Relaxed surfaces of CsHfLiSe3 (Cmcm)

Miller indices refer to the conventional cell with roughly a = 3.9 Å, b = 16.0 Å, c = 10.4 Å. A slab's termination, or an adsorbate's site, needn't be the most stable one. Unless it was free, the lattice is the bulk crystal's, which may come from another functional.

A (011) slab (4 Cs, 4 Hf, 4 Li and 12 Se atoms), relaxed in r2SCAN+rVV10:
24
Lattice="3.9373 0 0 0 18.7425 0 0 0 25.7609" pbc="T T F"
Li 0 1.653 8.045
Se 1.969 2.867 8.839
Se 0 18.313 9.389
Se 1.969 8.525 10.023
Hf 1.969 0.993 10.52
Cs 0 5.287 10.602
Cs 0 14.893 10.849
Hf 0 10.083 10.974
Se 1.969 11.899 11.03
Se 0 2.008 12.106
Se 1.969 17.329 12.422
Li 1.969 8.067 12.533
Li 0 18.587 13.228
Se 0 9.325 13.339
Se 1.969 5.903 13.655
Se 0 14.755 14.731
Hf 1.969 16.571 14.787
Cs 1.969 11.761 14.912
Cs 1.969 2.624 15.159
Hf 0 6.918 15.241
Se 0 18.129 15.738
Se 1.969 8.34 16.372
Se 0 5.044 16.922
Li 1.969 6.258 17.716

A (011) slab with CO added as an adsorbate (1 C, 8 Cs, 8 Hf, 8 Li, 1 O and 24 Se atoms), relaxed in r2SCAN+rVV10 with the first 24 atoms held:
50
Lattice="7.8747 0 0 0 18.7425 0 0 0 25.7609" pbc="T T F"
Li 0 1.653 6.795
Li 3.937 1.653 6.795
Se 1.969 2.867 7.589
Se 5.906 2.867 7.589
Se 0 18.313 8.139
Se 3.937 18.313 8.139
Se 1.969 8.525 8.773
Se 5.906 8.525 8.773
Hf 1.969 0.993 9.27
Hf 5.906 0.993 9.27
Cs 0 5.287 9.352
Cs 3.937 5.287 9.352
Cs 0 14.893 9.599
Cs 3.937 14.893 9.599
Hf 0 10.083 9.724
Hf 3.937 10.083 9.724
Se 1.969 11.899 9.78
Se 5.906 11.899 9.78
Se 0 2.008 10.856
Se 3.937 2.008 10.856
Se 1.969 17.329 11.172
Se 5.906 17.329 11.172
Li 1.969 8.067 11.283
Li 5.906 8.067 11.283
Li 3.955 18.578 11.977
Li 7.857 18.579 11.978
Se 0.001 9.323 12.089
Se 3.938 9.323 12.089
Se 1.97 5.907 12.41
Se 5.907 5.905 12.41
Se 0.019 14.741 13.502
Se 3.919 14.74 13.501
Hf 1.968 16.583 13.537
Hf 5.903 16.539 13.58
Cs 1.969 11.737 13.675
Cs 5.907 11.749 13.651
Cs 1.968 2.633 13.893
Cs 5.905 2.626 13.899
Hf 0 6.919 13.995
Hf 3.937 6.919 13.995
Se 0.026 18.144 14.493
Se 3.912 18.144 14.493
Se 1.972 8.339 15.134
Se 5.91 8.343 15.129
Se 3.937 5.042 15.672
Se 7.871 5.042 15.672
C 5.925 15.987 15.866
Li 1.967 6.252 16.469
Li 5.904 6.258 16.469
O 5.94 15.72 16.965

A (011) slab with CO added as an adsorbate (1 C, 8 Cs, 8 Hf, 8 Li, 1 O and 24 Se atoms), relaxed in r2SCAN+rVV10 with the first 24 atoms held:
50
Lattice="7.8747 0 0 0 18.7425 0 0 0 25.7609" pbc="T T F"
Li 0 1.653 6.795
Li 3.937 1.653 6.795
Se 1.969 2.867 7.589
Se 5.906 2.867 7.589
Se 0 18.313 8.139
Se 3.937 18.313 8.139
Se 1.969 8.525 8.773
Se 5.906 8.525 8.773
Hf 1.969 0.993 9.27
Hf 5.906 0.993 9.27
Cs 0 5.287 9.352
Cs 3.937 5.287 9.352
Cs 0 14.893 9.599
Cs 3.937 14.893 9.599
Hf 0 10.083 9.724
Hf 3.937 10.083 9.724
Se 1.969 11.899 9.78
Se 5.906 11.899 9.78
Se 0 2.008 10.856
Se 3.937 2.008 10.856
Se 1.969 17.329 11.172
Se 5.906 17.329 11.172
Li 1.969 8.067 11.283
Li 5.906 8.067 11.283
Li 0 18.587 11.98
Li 3.938 18.587 11.98
Se 0 9.325 12.088
Se 3.939 9.324 12.089
Se 1.968 5.9 12.411
Se 5.907 5.902 12.407
Se 0 14.755 13.474
Se 3.939 14.755 13.475
Hf 1.969 16.57 13.535
Hf 5.907 16.57 13.535
Cs 1.969 11.771 13.641
Cs 5.907 11.758 13.662
Cs 1.969 2.619 13.914
Cs 5.909 2.623 13.911
Hf 0.001 6.91 13.999
Hf 3.939 6.91 13.995
Se 0.001 18.13 14.486
Se 3.938 18.13 14.485
Se 1.967 8.348 15.111
Se 5.906 8.333 15.136
Se 0.003 5.044 15.678
Se 3.939 5.037 15.668
Li 5.901 6.246 16.47
Li 1.982 6.256 16.524
C 1.356 7.524 18.161
O 0.883 8.331 18.79
